Relaxed structures from a DFT study of these cases:
- an O vacancy with 2 N in place of 2 O beside it near the interface of amorphous Al2O3 on amorphous InGaZnO4
- an O vacancy near the interface of amorphous Al2O3 on amorphous InGaZnO4

They can include metastable forms and reference structures, such as a clean host or a free molecule. Learned potentials proposed many of the starting structures, and made any amorphous part.

A periodic cell (Al52Ga20In20N2O155Zn20, charge +3, net moment 1 μB), relaxed in r2SCAN:
269
Lattice="11 0 0 0 11 0 0 0 25.6374" pbc="T T T"
O 0.232 9.92 0.239
Ga 8.311 3.687 0.328
O 7.558 9.498 0.253
O 5.538 7.188 0.392
In 2.552 3.939 0.525
Zn 6.909 0.246 0.75
Zn 3.543 0.533 0.665
Ga 5.664 5.34 1.022
O 8.889 5.311 1.036
In 3.509 7.518 1.117
O 1.351 7.729 1.131
In 9.39 9.089 1.069
O 5.926 3.288 1.188
In 10.899 6.137 1.158
O 3.816 5.386 1.335
O 9.122 2.637 1.639
O 3.112 2.183 1.674
Zn 0.02 2.876 1.696
O 3.274 9.88 1.694
O 0.42 0.944 1.756
Zn 1.4 9.664 1.847
O 0.905 4.5 2.179
O 5.768 0.307 2.405
O 8.718 10.626 2.438
O 9.592 7.515 2.516
Ga 5.741 2.15 2.559
O 6.35 5.674 2.801
Zn 8.376 5.808 2.899
Ga 10.295 0.326 3.057
O 4.285 7.736 3.094
Ga 2.834 2.035 3.47
Zn 8.825 2.918 3.521
O 0.298 9.721 3.479
In 4.186 9.92 3.577
O 1.003 6.728 3.718
O 7.116 2.138 3.807
O 4.572 2.738 3.886
Zn 4.965 4.753 3.917
Ga 1.298 4.891 3.98
Ga 10.65 7.957 3.976
In 7.312 10.939 4.122
O 9.312 4.614 4.229
Zn 2.829 7.132 4.238
O 1.568 3.025 4.294
In 5.991 7.375 4.349
O 2.864 0.454 4.439
O 10.05 1.48 4.463
O 3.182 5.214 4.558
O 5.93 9.448 4.565
O 7.893 6.972 5.014
Zn 1.428 10.107 5.047
O 2.875 8.845 5.117
Ga 5.808 2.508 5.445
O 8.693 10.036 5.445
O 6.191 4.327 5.469
Zn 0.15 2.911 5.636
O 10.633 8.14 5.78
O 0.847 4.9 5.931
In 8.244 5.066 5.939
O 6.691 0.988 5.961
O 5.038 6.855 6.194
In 9.688 0.538 6.415
In 2.817 4.106 6.39
O 4.234 2.402 6.538
Zn 2.885 0.945 6.58
In 8.636 8.258 6.61
Zn 0.277 6.542 6.746
O 0.677 10.725 6.715
In 3.778 8.294 6.928
O 9.78 2.599 7.023
O 1.586 2.45 7.073
O 4.144 10.461 7.213
Zn 5.633 5.424 7.443
O 9.379 6.338 7.378
O 1.703 7.696 7.649
In 6.353 10.855 7.632
O 7.409 4.477 7.793
O 7.033 8.863 7.855
Ga 0.747 9.291 7.887
O 8.434 0.438 8.138
O 4.002 4.509 8.055
In 8.092 2.584 8.444
Ga 4.402 2.703 8.499
O 6.087 1.875 8.607
In 0.319 3.005 8.675
O 10.091 9.069 8.722
Zn 8.557 5.562 9.021
O 4.126 8.4 9.009
Ga 3.79 10.352 9.068
O 3.329 1.254 9.215
O 1.911 9.861 9.273
O 5.938 6.103 9.414
O 9.511 3.846 9.514
In 6.21 8.158 9.635
Zn 2.306 7.714 9.692
O 5.582 10.413 9.844
O 10.809 1.305 9.864
O 1.755 3.826 9.942
In 9.303 10.876 9.959
Zn 1.547 0.545 10.087
O 8.368 7.061 10.289
Ga 10.029 7.924 10.253
O 4.643 3.341 10.398
O 0.564 6.968 10.435
Zn 6.081 1.453 10.539
Ga 4.774 5.197 10.505
O 8.045 1.51 10.623
O 3.274 6.347 10.796
Ga 2.922 2.858 11.085
In 9.447 2.815 11.426
O 9.8 9.431 11.393
In 1.336 5.301 11.52
O 2.165 1.304 11.723
O 3.204 9.171 11.742
Zn 4.778 10.244 11.765
Zn 7.595 6.267 11.989
O 5.788 8.473 11.997
Ga 4.198 7.373 12.108
O 5.176 1.048 12.182
O 0.122 3.61 12.182
O 8.269 4.433 12.236
O 5.452 5.78 12.26
O 2.902 4.091 12.46
O 10.045 1.169 13.007
Ga 0.952 1.265 13.081
O 8.288 7.843 13.205
Ga 9.811 8.978 13.21
Ga 2.268 9.134 13.342
O 0.546 8.291 13.434
Zn 4.229 4.616 13.62
O 0.665 5.59 13.603
O 3.154 7.327 13.574
Ga 6.682 8.59 13.704
Ga 5.941 1.279 13.77
Al 0.187 3.951 13.923
Al 8.084 4.163 13.925
O 1.522 10.763 13.987
O 6.58 10.402 14.15
N 6.636 3.034 14.245
O 1.099 2.53 14.378
Al 0.745 6.976 14.617
O 7.609 5.68 14.682
O 9.573 3.693 14.757
O 9.519 9.838 14.818
In 9.608 0.905 15.04
N 5.685 3.706 14.983
O 5.763 7.597 15.075
O 3.211 9.272 15.095
O 4.135 5.713 15.349
Al 3.658 7.534 15.348
Al 5.913 5.7 15.358
O 5.125 1.07 15.451
O 10.301 7.216 15.605
Al 2.054 10.456 15.718
Al 8.719 6.5 15.828
O 2.004 6.813 15.808
O 3.087 3.454 15.902
Al 6.34 10.84 15.881
Al 1.474 2.588 16.128
Al 4.567 2.561 16.247
O 0.746 4.346 16.151
Al 2.528 5.128 16.175
O 7.899 0.567 16.271
Al 9.93 8.873 16.31
O 2.266 1.055 16.377
O 8.18 8.075 16.442
O 0.589 9.647 16.417
O 10.606 1.975 16.551
Al 10.084 3.78 16.621
O 5.689 9.565 16.821
O 8.907 5.123 16.94
Al 6.468 7.929 16.985
O 6.431 5.982 17.068
O 4.081 7.674 17.332
O 7.101 2.888 17.417
Al 7.35 4.546 17.663
O 2.81 10.19 17.685
Al 7.739 1.327 17.883
O 4.301 2.035 17.931
O 2.739 5.282 17.948
Al 4.288 9.346 17.864
O 1.508 2.687 18.136
Al 1.11 9.582 18.129
Al 2.653 1.103 18.2
O 9.93 3.439 18.431
O 10.225 9.043 18.434
Al 2.966 6.929 18.515
O 6.4 0.409 18.592
Al 10.808 1.856 18.634
O 1.492 7.912 18.613
O 9.246 0.844 18.723
O 6.752 8.239 18.745
O 0.859 0.255 18.796
Al 1.477 4.366 18.771
O 0.202 5.591 18.874
Al 10.845 7.347 19.266
O 7.581 4.883 19.37
Al 9.547 4.959 19.355
O 9.122 6.79 19.402
Al 5.131 1.483 19.467
Al 7.397 6.802 19.531
O 4.587 9.415 19.606
Al 9.479 10.286 19.558
Al 6.351 9.869 19.803
O 3.38 0.881 19.902
O 3.589 6.72 20.169
O 0.411 1.979 20.435
O 6.044 2.801 20.434
O 8.008 10.052 20.413
O 1.992 4.254 20.473
O 6.053 6.315 20.54
Al 0.93 0.239 20.685
O 1.988 9.772 20.75
O 5.673 0.358 20.905
Al 6.177 4.556 20.874
O 9.864 4.654 21.045
O 0.206 7.41 20.996
Al 3.725 10.364 20.957
O 10.407 10.385 21.025
Al 4.973 7.544 21.247
Al 3.019 5.466 21.266
Al 1.28 2.994 21.532
O 6.269 8.768 21.486
Al 6.653 1.662 21.78
O 4.439 4.5 21.765
Al 1.676 8.219 21.782
Al 0.127 5.786 21.942
O 3.59 8.521 22.021
Al 7.65 9.66 22.113
O 8.279 2.374 22.24
O 1.899 6.345 22.297
O 7.208 4.836 22.355
O 0.975 0.477 22.492
O 2.663 2.414 22.519
Al 8.889 4.202 22.477
O 0.535 4.031 22.716
O 3.878 10.985 22.749
Al 10.599 10.252 22.843
O 7.135 0.159 23.029
Al 4.134 3.237 22.953
O 9.086 9.079 22.973
O 5.588 2.232 23.14
O 9.772 5.965 23.113
O 5.066 6.772 23.069
Al 2.44 0.812 23.303
O 0.77 8.89 23.268
Al 6.489 5.851 23.636
Al 5.4 0.045 23.702
Al 4.116 8.172 23.668
Al 8.649 1.651 23.838
Al 9.242 7.476 23.782
O 10.002 0.535 24.171
O 9.338 3.532 24.217
O 7.522 7.218 24.162
O 5.385 9.301 24.235
Al 0.111 3.918 24.387
O 4.045 3.446 24.7
O 2.821 8.123 24.801
O 2.127 0.489 24.963
O 6.511 4.668 24.993
Al 1.012 8.419 25.017
Al 5.727 2.711 25.059
O 7.508 2.016 25.183
O 0.985 5.164 25.24
O 10.237 7.675 25.235
Al 6.534 8.317 25.162
O 5.226 0.867 25.297
O 0.623 2.57 25.386
Al 0.427 0.742 25.511

A periodic cell (Al52Ga20In20N2O155Zn20, charge +1, net moment 1 μB), relaxed in r2SCAN:
269
Lattice="11 0 0 0 11 0 0 0 25.6374" pbc="T T T"
O 7.601 9.483 0.256
O 0.321 9.93 0.281
Ga 8.307 3.79 0.361
In 2.607 3.947 0.496
Zn 6.943 0.266 0.629
O 5.736 7.144 0.65
Zn 3.653 0.528 0.721
Ga 5.72 5.284 1.124
O 8.99 5.355 1.123
In 3.607 7.499 1.087
In 9.444 9.107 1.109
O 5.934 3.243 1.18
In 10.98 6.152 1.191
O 1.418 7.72 1.152
O 3.864 5.376 1.339
O 3.143 2.213 1.622
O 9.102 2.667 1.608
O 3.391 9.759 1.559
Zn 10.998 2.9 1.653
O 0.459 0.995 1.782
Zn 1.525 9.631 1.866
O 5.704 0.306 2.183
O 0.954 4.466 2.17
Ga 5.82 2.091 2.558
O 9.684 7.538 2.566
O 8.87 10.58 2.554
O 6.436 5.544 2.902
Zn 8.493 5.805 3.001
O 4.389 7.692 3.085
Ga 10.448 0.312 3.15
Ga 2.888 2.014 3.413
In 4.391 9.88 3.427
Zn 8.855 2.827 3.523
O 0.458 9.714 3.507
O 1.112 6.705 3.681
O 7.183 1.98 3.794
O 4.636 2.677 3.879
Zn 5.039 4.686 4.025
Ga 1.376 4.858 3.95
Ga 10.801 7.963 3.986
O 2.982 0.33 4.084
Zn 2.937 7.106 4.232
O 1.671 2.98 4.342
O 9.345 4.5 4.277
In 6.115 7.329 4.309
In 7.561 10.915 4.287
O 6.167 9.402 4.371
O 10.1 1.448 4.546
O 3.235 5.177 4.558
O 7.995 6.884 5.048
Zn 1.706 10.164 4.987
O 3.049 8.807 5.104
Ga 5.703 2.365 5.505
Zn 0.068 2.921 5.6
O 6.205 4.157 5.56
O 8.876 10.104 5.705
O 0.824 4.862 5.835
O 10.732 8.084 5.785
O 6.624 0.884 5.99
In 8.29 4.952 5.996
O 5.133 6.774 6.125
In 2.758 3.996 6.321
O 4.086 2.268 6.523
Zn 0.31 6.463 6.729
In 8.752 8.215 6.674
O 0.952 10.694 6.691
In 9.895 0.522 6.815
In 3.919 8.222 6.913
Zn 2.682 0.888 7.024
O 1.435 2.515 7.131
O 9.659 2.652 7.053
O 4.202 10.339 7.261
Zn 5.63 5.328 7.395
O 9.446 6.225 7.41
O 1.815 7.569 7.576
In 6.377 10.803 7.71
O 7.409 4.45 7.842
O 7.016 8.781 7.789
Ga 0.848 9.171 7.779
O 3.946 4.46 7.988
O 8.382 0.397 8.342
O 10.14 8.898 8.438
In 8.016 2.561 8.533
Ga 4.313 2.675 8.479
O 5.987 1.879 8.583
In 0.187 3.058 8.741
O 3.253 1.136 9.023
O 4.18 8.268 9.04
O 10.895 0.991 9.138
Zn 8.559 5.497 9.058
Ga 3.804 10.175 9.104
O 5.88 6.037 9.328
O 1.924 9.71 9.272
Zn 2.237 7.522 9.561
In 6.282 8.076 9.591
O 9.433 3.804 9.698
Zn 1.553 0.515 9.948
O 5.551 10.391 9.875
O 1.611 3.862 10.015
Ga 9.962 7.913 10.023
O 8.275 7.081 10.202
In 9.354 0.17 10.291
O 0.436 6.884 10.33
O 4.479 3.344 10.381
Ga 4.678 5.213 10.409
Zn 5.934 1.458 10.505
O 7.869 1.691 10.604
O 3.171 6.33 10.778
Ga 2.813 2.982 11.185
O 9.735 9.336 11.207
O 2.106 1.35 11.582
In 1.049 5.264 11.562
O 3.243 9.215 11.742
In 9.051 2.938 11.784
Ga 4.178 7.485 11.937
Zn 4.857 10.279 11.858
Zn 7.5 6.425 12.009
O 5.818 8.492 12.003
O 5.367 5.841 12.114
O 10.111 0.94 12.169
O 5.171 1.108 12.217
O 10.906 3.591 12.354
O 8.112 4.717 12.477
O 2.704 4.147 12.585
Ga 0.801 1.233 12.865
Ga 9.779 8.99 13.018
O 8.231 7.894 13.21
Ga 2.208 9.116 13.266
O 0.509 8.27 13.387
Zn 3.943 5.246 13.453
O 3.292 7.253 13.518
Ga 6.306 1.324 13.597
O 0.521 5.62 13.586
N 7.854 2.309 13.758
Ga 6.624 8.591 13.785
O 1.458 10.761 13.801
Al 0.081 3.995 14.138
Al 7.995 4.156 14.123
O 6.446 10.402 14.162
O 0.517 2.22 14.396
O 9.533 10.085 14.476
Al 0.61 6.969 14.627
In 9.35 1.199 14.87
O 9.491 3.958 15.004
O 3.011 9.229 15.033
O 7.39 5.555 15.063
O 5.695 7.742 15.211
O 5.403 1.468 15.306
Al 3.645 7.549 15.342
O 4.182 5.694 15.384
O 10.139 7.292 15.518
Al 1.838 10.454 15.55
O 3.029 3.341 15.71
O 1.978 6.747 15.692
Al 6.245 0.004 15.847
O 0.776 4.264 15.907
Al 9.785 9.038 15.905
Al 5.866 5.727 15.986
Al 1.3 2.506 16.095
Al 2.462 5.016 16.072
Al 8.605 6.521 16.131
O 7.918 0.32 16.329
O 2.122 0.979 16.285
Al 4.491 2.614 16.319
O 8.176 8.347 16.319
O 0.388 9.711 16.361
O 10.423 1.977 16.654
Al 9.65 3.668 16.833
N 5.676 4.011 16.801
O 5.474 9.802 16.821
Al 6.524 8.331 16.95
O 9.114 5.315 17.28
O 3.914 7.704 17.29
O 6.651 6.571 17.365
O 7.988 2.854 17.478
O 2.683 10.172 17.713
O 4.215 1.752 17.816
O 2.506 5.214 17.84
Al 7.957 1.138 17.872
Al 4.148 9.345 17.88
O 1.537 2.623 18.047
Al 2.556 1.021 18.138
Al 0.931 9.63 18.08
Al 6.759 3.8 18.291
Al 2.688 6.892 18.324
O 1.35 7.986 18.53
O 6.465 0.555 18.613
O 10.345 3.601 18.567
Al 10.873 1.857 18.673
Al 1.168 4.329 18.72
O 6.768 8.62 18.738
O 10.223 9.182 18.688
O 0.868 0.269 18.843
O 9.327 0.877 18.905
O 0.203 5.807 19.067
Al 7.242 6.873 19.127
Al 9.459 5.171 19.19
Al 10.717 7.52 19.336
Al 5.053 1.564 19.41
O 7.52 4.931 19.396
O 8.976 6.962 19.366
O 5.817 3.201 19.735
O 4.548 9.448 19.67
Al 6.392 10.063 19.826
Al 9.48 10.344 19.76
O 3.337 0.912 19.916
O 3.458 6.787 19.93
O 5.957 6.526 20.346
O 1.965 4.223 20.364
O 0.468 1.975 20.47
O 7.984 10.228 20.593
Al 4.824 7.845 20.748
Al 0.951 0.26 20.751
Al 6.128 4.792 20.793
O 2.002 9.775 20.847
O 5.705 0.657 20.875
O 9.758 4.767 20.944
Al 2.973 5.51 21.048
Al 3.649 10.47 20.957
O 0.085 7.565 21.075
O 10.428 10.466 21.183
Al 1.342 3.023 21.515
O 6.14 8.895 21.492
O 4.422 4.609 21.616
Al 0.049 5.829 21.785
Al 1.643 8.205 21.816
O 3.592 8.287 22.025
Al 6.743 1.5 22.054
O 1.829 6.303 22.131
Al 7.603 9.579 22.187
O 8.33 2.317 22.307
O 7.197 4.878 22.292
Al 8.906 4.268 22.409
O 2.745 2.506 22.538
O 1.058 0.527 22.56
O 0.445 4.004 22.641
O 3.894 10.951 22.72
Al 4.195 3.429 22.923
Al 10.644 10.289 22.942
O 9.084 9.095 23.037
O 6.955 0.017 23.09
O 5.697 2.508 23.058
O 9.796 5.963 23.104
Al 2.525 0.904 23.342
O 0.798 8.909 23.325
O 5.033 6.417 23.552
Al 4.137 7.87 23.643
Al 6.595 5.769 23.723
Al 9.3 7.48 23.8
Al 5.309 10.751 23.773
Al 8.854 1.82 23.959
O 10.072 0.563 24.246
O 9.363 3.596 24.24
O 7.585 7.189 24.187
Al 0.155 3.973 24.346
O 5.335 9.078 24.31
O 4.127 3.515 24.684
O 2.83 7.993 24.77
O 2.223 0.542 24.998
Al 5.775 2.691 25.004
O 5.208 0.86 25.147
O 6.733 4.607 25.087
Al 1.067 8.402 25.051
O 7.546 1.958 25.164
O 1.043 5.184 25.224
Al 6.586 8.221 25.245
O 10.286 7.683 25.262
O 0.64 2.599 25.353
Al 0.526 0.758 25.558

A periodic cell (Al52Ga20In20N2O155Zn20, charge -1, net moment 1 μB), relaxed in r2SCAN:
269
Lattice="11 0 0 0 11 0 0 0 25.6374" pbc="T T T"
O 7.602 9.487 0.227
O 0.301 9.913 0.241
Ga 8.279 3.74 0.345
In 2.575 3.929 0.503
Zn 6.913 0.25 0.631
O 5.712 7.164 0.626
Zn 3.644 0.495 0.708
Ga 5.7 5.286 1.112
O 8.97 5.313 1.101
In 3.584 7.495 1.086
O 1.393 7.698 1.116
In 9.43 9.079 1.106
O 5.896 3.223 1.17
In 10.955 6.127 1.186
O 3.842 5.377 1.296
O 3.361 9.723 1.547
O 3.108 2.185 1.607
O 9.062 2.637 1.619
Zn 10.957 2.862 1.666
O 0.423 0.953 1.763
Zn 1.494 9.614 1.851
O 5.623 0.285 2.132
O 0.935 4.428 2.158
Ga 5.794 2.059 2.544
O 9.668 7.496 2.551
O 8.854 10.527 2.564
O 6.412 5.527 2.885
Zn 8.464 5.755 2.995
O 4.37 7.664 3.091
Ga 10.43 0.279 3.152
Ga 2.873 1.979 3.402
In 4.38 9.85 3.416
Zn 8.812 2.796 3.546
O 0.441 9.674 3.502
O 1.103 6.672 3.645
O 7.154 1.897 3.773
O 4.617 2.638 3.869
Ga 1.362 4.823 3.942
O 2.951 0.284 4.05
Ga 10.781 7.917 3.982
Zn 5.053 4.644 4.057
Zn 2.917 7.076 4.241
O 1.653 2.942 4.331
O 9.293 4.475 4.291
O 6.161 9.37 4.347
In 7.583 10.864 4.331
In 6.08 7.294 4.356
O 10.066 1.426 4.523
O 3.23 5.145 4.537
Zn 1.691 10.13 4.991
O 7.968 6.861 5.067
O 3.041 8.772 5.122
Ga 5.701 2.3 5.499
O 6.242 4.069 5.529
Zn 0.031 2.873 5.598
O 0.81 4.824 5.816
O 10.717 8.026 5.777
O 8.873 10.073 5.769
O 6.616 0.82 6.005
In 8.218 4.928 6.027
O 5.134 6.717 6.206
In 2.746 3.936 6.293
O 4.079 2.207 6.501
Zn 0.291 6.412 6.745
In 8.738 8.168 6.702
O 0.959 10.666 6.703
In 9.889 0.466 6.923
In 3.904 8.189 6.94
Zn 2.683 0.853 7.052
O 1.405 2.469 7.121
O 9.618 2.613 7.055
O 4.191 10.311 7.299
O 9.434 6.18 7.427
Zn 5.55 5.39 7.649
O 1.8 7.527 7.597
In 6.389 10.753 7.745
Ga 0.867 9.143 7.79
O 7.338 4.492 7.918
O 7.002 8.724 7.85
O 3.896 4.394 7.962
O 8.363 0.396 8.43
O 10.136 8.943 8.405
In 7.985 2.566 8.549
Ga 4.341 2.666 8.455
O 5.992 1.839 8.567
In 0.165 3.05 8.726
O 3.268 1.168 9.053
Zn 8.598 5.479 9.118
O 4.164 8.219 9.064
Ga 3.796 10.12 9.137
O 10.876 0.989 9.202
O 1.923 9.709 9.279
O 5.785 6.007 9.574
Zn 2.235 7.425 9.569
O 9.412 3.737 9.697
In 6.259 8.026 9.679
Zn 1.562 0.504 9.943
O 5.531 10.361 9.91
Ga 9.959 8.008 10.004
O 1.538 3.819 10.06
O 8.318 7.135 10.215
O 0.316 6.86 10.282
In 9.341 0.277 10.411
Zn 5.862 1.419 10.511
O 4.643 3.267 10.475
O 7.801 1.665 10.708
Ga 5.588 4.853 10.975
O 2.88 6.374 10.982
Ga 2.871 2.992 11.093
O 9.814 9.432 11.252
O 2.101 1.355 11.558
O 7.367 4.641 11.593
In 1.071 5.324 11.562
O 3.238 9.198 11.769
In 8.793 3.079 11.87
Zn 4.868 10.178 11.86
Ga 4.053 7.333 12.008
O 5.765 8.353 12.029
Zn 7.977 6.355 12.073
O 5.101 1.012 12.236
O 10.115 1.14 12.413
O 10.326 4.297 12.455
O 5.083 5.748 12.512
O 2.537 3.957 12.58
Ga 0.917 1.264 12.927
Ga 9.86 9.017 13.045
O 8.331 7.883 13.195
Ga 2.264 9.149 13.308
O 0.55 8.272 13.395
Ga 6.219 1.276 13.591
Zn 3.574 5.118 13.576
O 3.139 7.334 13.638
Ga 6.644 8.523 13.704
N 7.724 2.345 13.761
O 0.933 5.55 13.837
O 1.481 10.791 13.884
Al 10.953 4.119 14.126
O 6.513 10.333 14.141
O 0.686 2.486 14.285
O 9.563 10.056 14.531
In 9.347 1.185 14.747
Al 0.76 7.035 14.665
Al 7.606 3.853 14.835
O 7.552 5.715 14.798
O 9.407 3.865 15.042
O 3.115 9.304 15.087
O 5.747 7.687 15.186
O 5.332 1.353 15.299
O 4.09 5.77 15.422
Al 3.607 7.588 15.409
O 10.241 7.303 15.519
Al 5.867 5.824 15.636
Al 1.95 10.502 15.629
O 3.067 3.453 15.726
Al 6.287 10.952 15.818
Al 8.701 6.536 15.941
O 1.954 6.868 15.931
Al 1.371 2.555 16.036
Al 9.842 9.047 15.989
N 6.124 4 16.066
O 0.669 4.281 16.148
Al 2.423 5.089 16.144
Al 4.673 2.773 16.215
O 7.939 0.359 16.294
O 2.267 1.074 16.251
O 8.211 8.273 16.322
O 0.474 9.723 16.366
O 10.571 1.907 16.558
Al 9.88 3.622 16.793
O 5.556 9.748 16.817
Al 6.535 8.22 16.931
O 8.931 5.232 17.164
O 6.603 6.383 17.3
O 3.975 7.724 17.313
O 8.159 2.876 17.364
Al 7.263 4.408 17.538
O 2.753 10.243 17.652
Al 7.977 1.21 17.838
O 4.386 2.069 17.827
O 2.564 5.222 17.904
Al 4.194 9.363 17.866
Al 2.704 1.15 18.086
O 1.585 2.627 18.066
Al 0.997 9.643 18.08
Al 2.727 6.918 18.326
O 6.514 0.556 18.599
O 10.37 3.57 18.567
O 1.403 8.023 18.588
O 10.209 9.14 18.578
Al 10.938 1.819 18.661
Al 1.176 4.344 18.679
O 6.765 8.501 18.702
O 0.898 0.242 18.85
O 9.367 0.87 18.84
O 0.133 5.81 18.86
Al 7.211 6.795 19.148
Al 9.47 5.111 19.231
O 7.44 4.815 19.272
Al 10.715 7.494 19.287
Al 5.18 1.581 19.402
O 8.951 6.879 19.357
O 4.569 9.388 19.63
Al 9.51 10.331 19.684
O 3.432 0.959 19.786
Al 6.401 9.982 19.79
O 3.456 6.783 19.944
O 5.946 6.425 20.348
O 6.042 2.845 20.412
O 1.868 4.292 20.375
O 0.49 1.949 20.464
O 8.01 10.184 20.502
Al 0.978 0.231 20.747
O 5.604 0.405 20.836
Al 6.158 4.66 20.788
Al 4.842 7.797 20.754
O 9.784 4.753 20.946
O 2.116 9.831 20.854
Al 3.797 10.572 20.906
O 0.144 7.511 21.008
Al 2.961 5.52 21.068
O 10.463 10.391 21.117
O 6.206 8.817 21.443
Al 1.313 3.034 21.509
O 4.385 4.587 21.601
Al 6.625 1.695 21.806
Al 0.076 5.82 21.839
Al 1.697 8.218 21.791
O 3.619 8.251 22.021
Al 7.608 9.632 22.136
O 8.297 2.36 22.244
O 1.841 6.307 22.18
O 7.211 4.885 22.284
Al 8.897 4.225 22.404
O 2.714 2.479 22.499
O 1.021 0.504 22.558
O 0.432 4 22.657
O 3.892 10.973 22.716
Al 4.16 3.407 22.912
Al 10.624 10.268 22.91
O 6.988 0.117 22.977
O 9.069 9.092 22.994
O 5.645 2.469 23.087
O 9.787 5.972 23.089
Al 2.499 0.876 23.331
O 0.787 8.885 23.283
O 5.037 6.427 23.547
Al 4.157 7.893 23.644
Al 6.592 5.763 23.714
Al 5.361 10.821 23.709
Al 9.279 7.484 23.784
Al 8.739 1.753 23.876
O 10.013 0.542 24.193
O 9.323 3.559 24.208
O 7.581 7.178 24.191
O 5.377 9.121 24.241
Al 0.105 3.931 24.358
O 4.072 3.499 24.673
O 2.835 8.024 24.756
O 2.196 0.535 24.988
Al 5.733 2.675 24.998
Al 1.056 8.39 25.024
O 5.198 0.846 25.139
O 6.698 4.598 25.078
O 7.514 1.953 25.158
O 1.001 5.153 25.216
O 10.269 7.676 25.237
Al 6.576 8.233 25.219
O 0.592 2.566 25.353
Al 0.489 0.737 25.537
